Relaxed structures from a DFT study of an O vacancy near the interface of SiO2 on the polar faces of GaN

They can include metastable forms and reference structures, such as a clean host or a free molecule. Learned potentials proposed many of the starting structures, and made any amorphous part.

A periodic cell (Ga79H6N75O72Si33, charge +1, net moment 1 μB), relaxed in HSE06:
265
Lattice="11.4786 0 0 -0.4415 11.4701 0 0.483 -0.349 25.1699" pbc="T T T"
N 2.224 8.725 0.308
N 8.375 7.149 0.501
N 9.316 4.121 0.644
N 0.059 6.431 0.588
N 4.527 11.026 0.574
N 6.186 4.789 0.716
N 3.177 5.644 0.664
N 5.337 7.913 0.665
N 1.81 0.326 0.752
N 0.942 3.382 0.797
N 10.628 9.479 0.774
N 7.643 10.265 0.814
N 10.245 1.115 0.87
N 7.13 1.846 0.881
N 4.031 2.624 0.919
Ga 7.942 5.356 1.248
Ga 1.831 6.962 1.217
Ga 10.166 7.664 1.22
Ga 4.016 9.262 1.184
Ga 3.631 0.787 1.302
Ga 11.054 4.657 1.319
Ga 7.116 8.477 1.331
Ga 0.949 9.977 1.254
Ga 6.69 0.037 1.375
Ga 0.506 1.6 1.445
Ga 8.91 2.361 1.408
Ga 2.698 3.902 1.397
Ga 4.943 6.109 1.358
Ga 5.801 3.095 1.505
Ga 9.376 10.816 1.466
N 7.976 5.424 3.228
N 1.815 6.966 3.182
N 10.169 7.696 3.191
N 4.005 9.24 3.17
N 0.939 9.987 3.216
N 6.672 0.051 3.325
N 3.588 0.815 3.28
N 2.687 3.904 3.322
N 11.068 4.659 3.262
N 4.907 6.179 3.283
N 7.104 8.467 3.265
N 0.506 1.601 3.365
N 8.873 2.372 3.353
N 5.785 3.119 3.412
N 9.33 10.774 3.381
Ga 1.828 0.3 3.93
Ga 9.293 4.17 3.943
Ga 3.138 5.691 3.92
Ga 0.036 6.453 3.873
Ga 8.422 7.188 3.919
Ga 5.327 7.972 3.903
Ga 2.261 8.738 3.887
Ga 10.654 9.467 3.906
Ga 4.456 11.012 3.924
Ga 10.207 1.101 3.991
Ga 7.112 1.836 3.997
Ga 4.001 2.603 3.974
Ga 0.921 3.399 3.958
Ga 6.232 4.923 3.972
Ga 7.551 10.247 3.967
N 0.028 6.462 5.832
N 2.255 8.755 5.838
N 1.8 0.319 5.882
N 10.188 1.098 5.93
N 7.088 1.863 5.931
N 3.991 2.63 5.919
N 0.908 3.401 5.887
N 9.278 4.178 5.889
N 6.21 4.944 5.912
N 3.143 5.694 5.858
N 8.412 7.213 5.876
N 5.331 7.979 5.861
N 10.643 9.49 5.852
N 7.54 10.258 5.917
N 4.452 11.03 5.88
Ga 6.657 0.076 6.549
Ga 3.562 0.835 6.529
Ga 0.485 1.613 6.537
Ga 8.856 2.384 6.543
Ga 2.665 3.927 6.536
Ga 11.055 4.671 6.501
Ga 1.813 6.961 6.465
Ga 10.172 7.732 6.519
Ga 4.021 9.248 6.524
Ga 0.911 10.009 6.516
Ga 9.324 10.761 6.529
Ga 5.765 3.161 6.554
Ga 7.959 5.446 6.582
Ga 4.89 6.212 6.578
Ga 7.084 8.476 6.562
N 11.041 4.669 8.433
N 1.827 6.963 8.38
N 6.656 0.103 8.501
N 3.551 0.854 8.482
N 0.473 1.622 8.488
N 8.84 2.389 8.478
N 5.746 3.194 8.502
N 2.638 3.949 8.477
N 7.929 5.458 8.541
N 4.887 6.23 8.548
N 10.152 7.752 8.479
N 7.07 8.488 8.525
N 4.024 9.261 8.475
N 0.892 10.023 8.477
N 9.332 10.754 8.483
Ga 0.056 6.469 8.973
Ga 2.237 8.729 9.038
Ga 1.78 0.336 9.113
Ga 10.164 1.095 9.08
Ga 7.066 1.92 9.135
Ga 3.966 2.682 9.08
Ga 0.883 3.418 9.146
Ga 9.276 4.181 9.113
Ga 7.554 10.28 9.112
Ga 4.443 11.048 9.092
Ga 3.114 5.714 9.182
Ga 8.398 7.229 9.201
Ga 5.317 8.002 9.247
Ga 10.64 9.495 9.193
Ga 6.168 4.948 9.275
N 0.104 6.485 10.835
N 2.23 8.722 10.924
N 10.14 1.07 10.992
N 3.908 2.702 10.997
N 9.26 4.192 11.04
N 7.579 10.31 11.034
N 1.796 0.346 11.104
N 7.036 1.962 11.082
N 0.822 3.417 11.124
N 3.123 5.716 11.121
N 4.424 11.086 11.075
N 8.397 7.243 11.186
N 6.123 4.948 11.3
N 5.299 8.071 11.277
N 10.683 9.47 11.352
Ga 3.566 0.933 11.49
Ga 6.67 0.142 11.593
Ga 11.012 4.797 11.574
Ga 0.401 1.601 11.689
Ga 8.844 2.402 11.657
Ga 1.775 6.979 11.72
Ga 10.246 7.546 11.685
Ga 3.863 9.339 11.688
Ga 9.309 10.81 11.734
Ga 5.628 3.111 11.847
Ga 2.608 3.952 11.825
Ga 7.94 5.417 11.829
Ga 1.072 10.007 11.754
Ga 7.118 8.591 11.852
Ga 4.8 6.269 11.992
O 10.615 6.002 13.051
H 1.594 7.139 13.246
O 2.509 9.924 13.183
O 6.8 0.097 13.366
O 11.592 1.014 13.395
O 9.221 2.327 13.423
O 4.875 2.447 13.435
H 2.512 3.903 13.362
O 8.205 5.329 13.623
O 7.429 9.1 13.598
O 4.679 6.525 13.819
O 8.932 11.223 13.919
Si 10.178 1.261 14.138
Si 7.344 10.606 14.171
Si 9.631 5.606 14.297
Si 2.835 9.729 14.797
Si 4.989 2.72 15.028
O 4.179 10.58 14.99
O 6.111 3.899 15.115
O 3.116 8.192 15.144
O 10.22 4.383 15.153
Si 3.927 6.784 15.223
O 9.691 6.923 15.257
O 2.803 5.631 15.476
O 10.504 1.801 15.634
O 1.624 10.298 15.711
O 6.742 10.752 15.672
O 5.523 1.417 15.835
O 3.62 3.187 15.802
Si 5.671 -0.179 15.989
O 1.04 3.571 15.988
Si 10.929 3.306 16.123
O 7.51 5.982 16.185
Si 2.481 4.259 16.271
Si 6.877 4.481 16.39
Si 8.699 7.067 16.511
O 4.886 6.907 16.577
O 8.456 8.664 16.732
O 10.661 10.198 16.665
O 7.953 3.403 16.918
Si 0.765 9.994 17.068
Si 9.318 9.81 17.498
O 4.818 10.832 17.485
O 5.756 4.657 17.554
O 10.406 3.452 17.663
O 2.381 4.714 17.839
O 8.418 11.112 17.82
O 9.295 6.572 17.935
Si 5.414 6.189 17.953
Si 8.888 3.319 18.242
O 1.205 11.007 18.289
O 6.771 6.704 18.74
O 9.859 9.304 18.95
Si 5.278 -0.257 19.049
O 8.691 1.941 19.056
Si 8.269 6.139 19.117
O 4.229 6.161 19.053
Si 8.333 0.373 19.177
O 8.428 4.528 19.237
O 4.361 1.049 19.296
Si 3.072 5.046 19.258
O 6.774 0.16 19.429
O 3.671 3.636 19.718
Si 1.543 0.053 19.83
O 4.321 9.895 19.891
O 1.936 1.622 19.953
Si 3.486 2.109 20.146
Si 9.889 10.142 20.342
O 2.193 8.262 20.378
O 8.6 11.102 20.44
O 11.125 11.17 20.407
O 2.129 5.666 20.465
O 8.731 6.809 20.509
O 11.383 6.851 20.934
Si 3.104 9.53 20.885
O 2.122 10.798 20.865
Si 1.493 7.008 21.084
Si 9.925 7.367 21.416
O 9.956 8.98 21.465
O 3.994 2.148 21.671
O 5.402 -0.025 22.282
O 3.427 9.062 22.422
Si 4.804 1.363 22.79
O 9.706 6.746 22.923
O 1.543 7.335 22.852
O 11.009 4.433 23.432
O 4.945 4.487 23.421
O 5.726 8.883 23.435
O 2.327 4.88 23.533
O 1.062 1.005 23.645
O 9.709 2.123 23.586
O 5.936 2.154 23.642
O 8.309 4.319 23.569
O 6.943 6.499 23.635
Si 2.451 8.59 23.635
O 4.194 6.871 23.744
O 8.276 8.588 23.731
O 1.561 9.971 23.749
O 7.748 -0.295 23.803
Ga 5.573 10.629 23.765
O 9.861 10.559 23.832
O 3.644 0.81 23.857
Ga 6.567 3.909 23.947
Ga 0.739 5.654 23.886
Si 8.477 7.017 23.946
Si 9.719 3.661 23.994
Ga 10.798 0.802 24.069
Si 3.765 5.301 24.054
Si 5.695 7.471 24.072
Si 2.242 0.08 24.157
Si 8.385 10.099 24.224
H 1.45 2.964 24.947
H 11.023 9.294 24.937
H 7.58 1.455 25.027
H 4.637 2.299 25.077

A periodic cell (Ga79H6N75O72Si33, charge +1, net moment 1 μB), relaxed in HSE06:
265
Lattice="11.4786 0 0 -0.4415 11.4701 0 0.483 -0.349 25.1699" pbc="T T T"
N 2.242 8.724 0.318
N 8.394 7.15 0.502
N 9.343 4.124 0.64
N 0.083 6.435 0.586
N 4.548 11.03 0.571
N 6.208 4.796 0.718
N 3.2 5.649 0.664
N 5.356 7.922 0.662
N 1.832 0.327 0.763
N 0.969 3.385 0.795
N 10.649 9.48 0.777
N 7.665 10.275 0.823
N 10.27 1.118 0.864
N 7.154 1.853 0.879
N 4.054 2.626 0.922
Ga 7.967 5.358 1.244
Ga 1.855 6.964 1.22
Ga 10.189 7.664 1.219
Ga 4.037 9.269 1.186
Ga 3.655 0.789 1.302
Ga 11.081 4.662 1.312
Ga 7.137 8.483 1.327
Ga 0.971 9.976 1.258
Ga 6.708 0.044 1.37
Ga 0.53 1.604 1.443
Ga 8.936 2.364 1.402
Ga 2.724 3.906 1.396
Ga 4.966 6.117 1.357
Ga 5.824 3.1 1.502
Ga 9.402 10.82 1.465
N 8.009 5.426 3.222
N 1.849 6.968 3.186
N 10.204 7.696 3.191
N 4.037 9.243 3.175
N 0.973 9.985 3.219
N 6.7 0.053 3.321
N 3.622 0.816 3.282
N 8.906 2.375 3.348
N 2.721 3.907 3.321
N 11.103 4.662 3.256
N 4.939 6.183 3.285
N 7.136 8.468 3.262
N 0.54 1.603 3.363
N 5.815 3.122 3.409
N 9.367 10.775 3.38
Ga 1.862 0.299 3.925
Ga 9.329 4.175 3.932
Ga 3.17 5.693 3.921
Ga 0.073 6.453 3.875
Ga 8.457 7.19 3.912
Ga 5.361 7.976 3.905
Ga 2.297 8.739 3.891
Ga 10.691 9.467 3.905
Ga 4.489 11.013 3.929
Ga 10.241 1.104 3.985
Ga 7.143 1.837 3.985
Ga 4.032 2.605 3.973
Ga 0.955 3.403 3.952
Ga 6.267 4.924 3.964
Ga 7.584 10.251 3.953
N 0.079 6.459 5.837
N 2.302 8.755 5.845
N 1.844 0.314 5.877
N 10.23 1.103 5.926
N 7.122 1.86 5.917
N 4.026 2.629 5.92
N 0.95 3.403 5.881
N 9.324 4.187 5.877
N 6.254 4.94 5.904
N 3.182 5.694 5.862
N 8.457 7.214 5.867
N 5.375 7.982 5.868
N 10.693 9.488 5.851
N 7.583 10.262 5.901
N 4.493 11.027 5.89
Ga 6.705 0.074 6.543
Ga 3.6 0.833 6.53
Ga 0.538 1.614 6.52
Ga 8.887 2.396 6.512
Ga 5.804 3.157 6.545
Ga 2.702 3.927 6.539
Ga 11.1 4.668 6.503
Ga 1.861 6.967 6.477
Ga 10.22 7.727 6.511
Ga 7.139 8.483 6.548
Ga 4.063 9.245 6.539
Ga 0.962 10.008 6.524
Ga 9.367 10.758 6.512
Ga 8.003 5.449 6.573
Ga 4.934 6.205 6.563
N 8.864 2.41 8.437
N 11.094 4.66 8.441
N 1.887 6.976 8.4
N 6.715 0.095 8.499
N 3.593 0.848 8.487
N 0.54 1.621 8.467
N 5.787 3.184 8.492
N 2.675 3.948 8.483
N 7.979 5.461 8.533
N 4.94 6.214 8.528
N 10.213 7.74 8.465
N 7.149 8.502 8.509
N 4.082 9.254 8.509
N 0.96 10.019 8.49
N 9.388 10.754 8.459
Ga 10.207 1.122 8.981
Ga 0.115 6.463 8.973
Ga 1.825 0.332 9.139
Ga 7.109 1.913 9.126
Ga 4.007 2.679 9.075
Ga 9.322 4.18 9.107
Ga 2.286 8.733 9.094
Ga 7.625 10.29 9.132
Ga 4.503 11.065 9.08
Ga 0.926 3.403 9.164
Ga 3.169 5.711 9.182
Ga 8.461 7.231 9.19
Ga 5.416 7.971 9.193
Ga 10.698 9.486 9.176
Ga 6.22 4.933 9.258
N 0.186 6.478 10.835
N 10.165 1.144 10.854
N 3.945 2.691 10.984
N 9.308 4.192 11.04
N 2.322 8.748 11.028
N 7.067 1.946 11.072
N 3.188 5.705 11.116
N 7.691 10.341 11.072
N 4.487 11.09 11.082
N 1.826 0.344 11.152
N 0.852 3.381 11.175
N 8.465 7.244 11.171
N 5.445 8.02 11.215
N 10.746 9.449 11.243
N 6.181 4.925 11.272
Ga 3.609 0.932 11.523
Ga 4.065 9.28 11.457
Ga 6.754 0.14 11.648
Ga 8.874 2.399 11.628
Ga 11.062 4.8 11.577
Ga 10.311 7.548 11.65
Ga 9.493 10.88 11.639
Ga 0.371 1.54 11.674
Ga 5.669 3.1 11.83
Ga 2.659 3.939 11.831
Ga 7.986 5.423 11.803
Ga 1.851 6.959 11.761
Ga 7.234 8.609 11.879
Ga 1.066 9.996 11.859
Ga 4.878 6.239 11.975
O 10.637 6.023 13.027
O 11.05 0.428 13.136
H 1.651 7.014 13.283
O 6.711 0 13.412
O 9.082 2.153 13.406
O 4.877 2.424 13.398
H 2.563 3.907 13.367
O 1.716 9.947 13.548
O 8.218 5.353 13.597
O 7.413 9.067 13.644
O 4.777 6.445 13.796
Si 9.935 1.061 14.212
Si 9.646 5.62 14.266
Si 7.151 10.509 14.347
O 8.601 11.24 14.637
O 3.267 8.242 14.919
Si 2.538 9.676 14.897
O 3.704 10.807 14.946
Si 4.983 2.721 14.993
O 6.114 3.894 15.054
O 10.215 4.344 15.052
Si 3.986 6.813 15.158
O 9.731 6.908 15.251
O 10.699 1.796 15.439
O 2.825 5.698 15.441
O 6.255 10.457 15.701
O 5.475 1.408 15.804
O 3.622 3.235 15.752
O 1.062 3.649 15.92
Si 5.32 -0.196 15.961
Si 10.97 3.298 16.015
O 7.523 6 16.146
Si 2.502 4.322 16.226
O 1.615 9.796 16.221
Si 6.874 4.501 16.323
O 4.896 6.941 16.547
Si 8.714 7.087 16.48
O 8.483 8.686 16.67
O 10.604 10.352 16.689
O 7.949 3.411 16.824
Si 0.648 10.892 16.923
O 10.4 3.373 17.546
O 5.748 4.669 17.485
Si 9.272 9.871 17.458
O 4.423 10.905 17.47
O 8.267 11.103 17.735
O 2.389 4.748 17.8
Si 5.409 6.197 17.913
O 9.297 6.607 17.915
Si 8.881 3.297 18.145
O 1.047 11.01 18.511
O 6.769 6.69 18.704
O 9.8 9.394 18.927
Si 5.088 -0.185 19.013
O 8.63 1.932 18.963
O 4.232 6.162 19.025
Si 8.191 0.382 19.077
O 8.452 4.514 19.143
Si 8.267 6.124 19.072
Si 3.035 5.093 19.237
O 6.615 0.225 19.261
O 4.2 1.117 19.347
O 3.548 3.681 19.779
O 4.207 9.983 19.914
Si 1.399 0.109 20.022
O 1.806 1.678 20.14
Si 3.367 2.165 20.239
Si 9.748 10.187 20.34
O 2.079 5.748 20.415
O 2.121 8.34 20.392
O 8.429 11.116 20.362
O 8.702 6.752 20.489
O 11.411 -0.249 20.581
O 11.336 6.93 20.927
Si 3.023 9.596 20.926
O 2.018 10.847 21.018
Si 1.443 7.068 21.072
Si 9.856 7.385 21.395
O 9.778 8.994 21.435
O 3.967 2.199 21.732
O 5.419 0.008 22.272
O 3.413 9.078 22.433
Si 4.809 1.382 22.804
O 9.68 6.758 22.905
O 1.53 7.342 22.854
O 4.968 4.509 23.416
O 11.02 4.458 23.425
O 5.724 8.892 23.422
O 2.345 4.883 23.532
O 9.74 2.131 23.581
O 8.327 4.324 23.573
O 6.943 6.5 23.637
Si 2.454 8.586 23.649
O 1.087 1.006 23.652
O 5.943 2.169 23.658
O 4.194 6.886 23.747
Ga 5.584 10.639 23.749
O 7.761 -0.29 23.807
O 8.263 8.591 23.762
O 1.554 9.962 23.782
O 9.873 10.558 23.831
O 3.669 0.788 23.875
Ga 6.583 3.923 23.949
Ga 0.761 5.668 23.879
Si 9.742 3.67 23.989
Si 8.477 7.018 23.951
Ga 10.819 0.801 24.06
Si 3.782 5.31 24.052
Si 5.7 7.483 24.068
Si 2.258 0.072 24.168
Si 8.397 10.105 24.233
H 1.48 2.966 24.945
H 11.05 9.294 24.94
H 7.602 1.462 25.026
H 4.667 2.302 25.081

A periodic cell (Ga79H6N75O72Si33), relaxed in HSE06:
265
Lattice="11.4786 0 0 -0.4415 11.4701 0 0.483 -0.349 25.1699" pbc="T T T"
N 2.313 8.862 0.441
N 8.471 7.22 0.497
N 4.595 11.136 0.612
N 9.388 4.2 0.706
N 6.254 4.897 0.745
N 3.232 5.75 0.72
N 0.128 6.496 0.727
N 5.422 8.029 0.691
N 1.895 0.477 0.848
N 10.717 9.581 0.828
N 10.316 1.207 0.914
N 7.201 1.941 0.905
N 1.016 3.483 0.856
N 7.722 10.371 0.852
N 4.117 2.736 0.972
Ga 4.081 9.365 1.219
Ga 8.02 5.452 1.261
Ga 1.89 7.079 1.271
Ga 10.262 7.752 1.255
Ga 7.209 8.56 1.32
Ga 1.038 10.103 1.314
Ga 6.76 0.129 1.393
Ga 3.721 0.899 1.363
Ga 8.981 2.449 1.443
Ga 2.77 4.011 1.438
Ga 11.13 4.755 1.369
Ga 5.005 6.22 1.372
Ga 0.569 1.717 1.503
Ga 5.884 3.203 1.527
Ga 9.459 10.905 1.495
N 10.255 7.786 3.245
N 4.095 9.328 3.221
N 3.68 0.9 3.339
N 11.15 4.734 3.325
N 8.063 5.508 3.254
N 4.99 6.267 3.313
N 1.903 7.058 3.253
N 7.195 8.546 3.276
N 1.026 10.08 3.279
N 6.754 0.13 3.351
N 0.586 1.687 3.423
N 8.955 2.448 3.394
N 5.871 3.202 3.44
N 2.77 3.989 3.372
N 9.421 10.855 3.418
Ga 3.22 5.782 3.949
Ga 0.124 6.534 3.906
Ga 8.511 7.271 3.936
Ga 5.418 8.061 3.921
Ga 2.352 8.826 3.931
Ga 10.747 9.55 3.947
Ga 1.913 0.384 3.969
Ga 10.291 1.179 4.027
Ga 7.193 1.91 4.011
Ga 4.086 2.689 4.004
Ga 1.003 3.483 3.999
Ga 9.377 4.252 3.963
Ga 6.319 5.008 3.978
Ga 7.64 10.323 3.97
Ga 4.546 11.087 3.964
N 1.896 0.381 5.922
N 7.177 1.917 5.946
N 0.999 3.463 5.93
N 9.373 4.247 5.914
N 6.307 5.006 5.926
N 3.23 5.767 5.896
N 0.13 6.526 5.88
N 8.508 7.28 5.899
N 5.427 8.054 5.896
N 2.353 8.831 5.895
N 10.751 9.559 5.901
N 7.639 10.325 5.926
N 4.547 11.09 5.929
N 10.29 1.164 5.973
N 4.079 2.694 5.953
Ga 8.942 2.453 6.537
Ga 11.15 4.734 6.528
Ga 1.909 7.043 6.508
Ga 10.273 7.794 6.537
Ga 9.418 10.819 6.547
Ga 6.758 0.129 6.567
Ga 3.652 0.893 6.557
Ga 0.598 1.672 6.569
Ga 5.861 3.218 6.551
Ga 2.753 3.997 6.553
Ga 8.057 5.512 6.588
Ga 4.987 6.275 6.568
Ga 7.19 8.549 6.568
Ga 4.112 9.311 6.577
Ga 1.018 10.081 6.579
N 1.93 7.045 8.437
N 6.766 0.13 8.523
N 3.642 0.893 8.51
N 0.612 1.659 8.528
N 8.925 2.447 8.464
N 5.846 3.221 8.497
N 2.72 4.006 8.493
N 11.143 4.71 8.472
N 4.992 6.268 8.531
N 10.264 7.795 8.492
N 7.198 8.552 8.534
N 9.437 10.803 8.499
N 8.036 5.505 8.551
N 4.124 9.307 8.556
N 1.018 10.085 8.558
Ga 10.271 1.166 9.015
Ga 0.16 6.516 8.998
Ga 7.166 1.94 9.125
Ga 4.051 2.722 9.055
Ga 9.374 4.215 9.124
Ga 4.548 11.125 9.124
Ga 1.909 0.383 9.238
Ga 0.979 3.455 9.18
Ga 6.268 4.978 9.229
Ga 3.217 5.768 9.171
Ga 8.512 7.28 9.196
Ga 5.463 8.019 9.204
Ga 2.331 8.792 9.16
Ga 10.751 9.538 9.216
Ga 7.675 10.334 9.168
N 10.237 1.175 10.893
N 3.986 2.75 10.938
N 0.222 6.514 10.862
N 7.125 1.946 11.073
N 9.357 4.197 11.062
N 3.23 5.759 11.094
N 2.369 8.799 11.12
N 7.741 10.361 11.116
N 4.533 11.142 11.105
N 0.898 3.424 11.201
N 6.221 4.943 11.235
N 8.507 7.266 11.173
N 5.485 8.042 11.225
N 1.93 0.387 11.313
N 10.794 9.477 11.259
Ga 4.132 9.332 11.475
Ga 11.103 4.837 11.595
Ga 6.798 0.152 11.696
Ga 3.749 1.042 11.732
Ga 0.439 1.569 11.691
Ga 8.921 2.406 11.656
Ga 5.719 3.111 11.709
Ga 10.347 7.588 11.665
Ga 9.538 10.898 11.68
Ga 2.717 3.991 11.778
Ga 8.019 5.442 11.758
Ga 1.894 6.986 11.782
Ga 4.922 6.25 11.944
Ga 7.269 8.614 11.888
Ga 1.089 10.014 11.986
O 10.619 6.039 13.046
O 10.931 0.305 13.187
O 4.872 2.05 13.195
H 2.721 3.917 13.307
H 1.661 6.888 13.291
O 6.617 -0.173 13.434
O 8.929 1.98 13.418
O 8.178 5.3 13.548
O 7.383 8.946 13.682
O 4.837 6.29 13.772
O 1.395 9.698 13.753
Si 9.802 0.918 14.248
Si 9.596 5.571 14.231
Si 7.042 10.359 14.405
Si 4.944 2.41 14.802
O 3.243 8.048 14.806
O 8.463 11.127 14.753
O 6.064 3.598 14.89
O 10.139 4.242 14.944
Si 2.352 9.385 15.005
Si 3.962 6.629 15.085
O 3.441 10.599 15.061
O 3.503 2.916 15.325
O 2.811 5.481 15.288
O 9.61 6.811 15.271
O 10.572 1.675 15.452
O 5.379 1.166 15.717
O 0.977 3.493 15.657
O 6.056 10.232 15.702
Si 10.892 3.198 15.914
Si 2.482 4.025 15.908
O 7.373 5.804 16.036
Si 4.687 11.057 15.994
Si 6.778 4.279 16.175
Si 8.513 6.912 16.438
O 1.578 9.206 16.419
O 4.794 6.741 16.513
O 7.911 3.273 16.714
O 8.173 8.483 16.687
O 10.582 9.588 16.953
O 5.628 4.413 17.311
O 10.365 3.356 17.453
O 2.606 4.141 17.491
Si 9.065 9.558 17.529
O 4.227 10.817 17.519
Si 0.561 9.29 17.673
O 8.224 10.936 17.686
Si 5.276 5.91 17.845
O 9.13 6.44 17.858
Si 8.844 3.194 18.043
O 0.96 10.616 18.57
O 6.613 6.401 18.674
O 8.626 1.8 18.804
Si 2.708 4.925 18.881
O 4.066 5.82 18.904
Si 4.913 -0.133 19.027
Si 8.067 0.299 18.964
O 1.453 5.949 19.05
O 6.476 0.262 19.093
O 8.378 4.345 19.095
Si 8.147 5.952 19.058
O 9.364 9.141 19.07
O 4.07 1.236 19.27
Si 0.953 7.471 19.409
O 2.827 3.705 19.932
Si 1.226 -0.167 20.038
O 4.054 10.117 20.032
O 2.243 8.168 20.117
O 1.667 1.388 20.152
Si 3.12 2.143 20.239
O 8.175 11.091 20.335
O 8.607 6.626 20.441
Si 9.446 10.108 20.378
O 11.213 7.248 20.511
O 10.722 11.091 20.456
Si 2.879 9.422 20.922
O 1.718 10.533 21.102
Si 9.779 7.398 21.256
O 9.478 8.974 21.51
O 3.915 2.218 21.647
O 5.332 0.073 22.347
O 3.237 8.89 22.42
Si 4.805 1.517 22.787
O 9.672 6.777 22.784
O 5.719 8.986 23.427
O 6.026 2.278 23.544
O 4.943 4.526 23.492
O 1.136 7.658 23.524
O 9.795 2.252 23.621
O 8.377 4.44 23.645
O 11.066 4.617 23.55
O 2.345 5.059 23.568
O 6.983 6.588 23.643
O 1.119 1.175 23.737
O 7.791 -0.236 23.816
O 4.279 6.942 23.82
O 8.32 8.646 23.839
Si 2.321 8.696 23.767
Ga 5.601 10.732 23.78
O 9.908 10.665 23.843
O 3.688 1.085 23.947
Ga 0.782 5.909 23.937
Si 8.545 7.06 23.917
O 1.711 10.207 23.872
Ga 6.612 4.026 23.959
Ga 10.854 0.905 24.11
Si 9.803 3.788 24.053
Si 3.791 5.408 24.094
Si 5.748 7.58 24.09
Si 2.326 0.289 24.259
Si 8.445 10.178 24.254
H 1.509 3.079 25.005
H 11.142 9.351 24.983
H 7.66 1.555 25.051
H 4.675 2.398 25.127
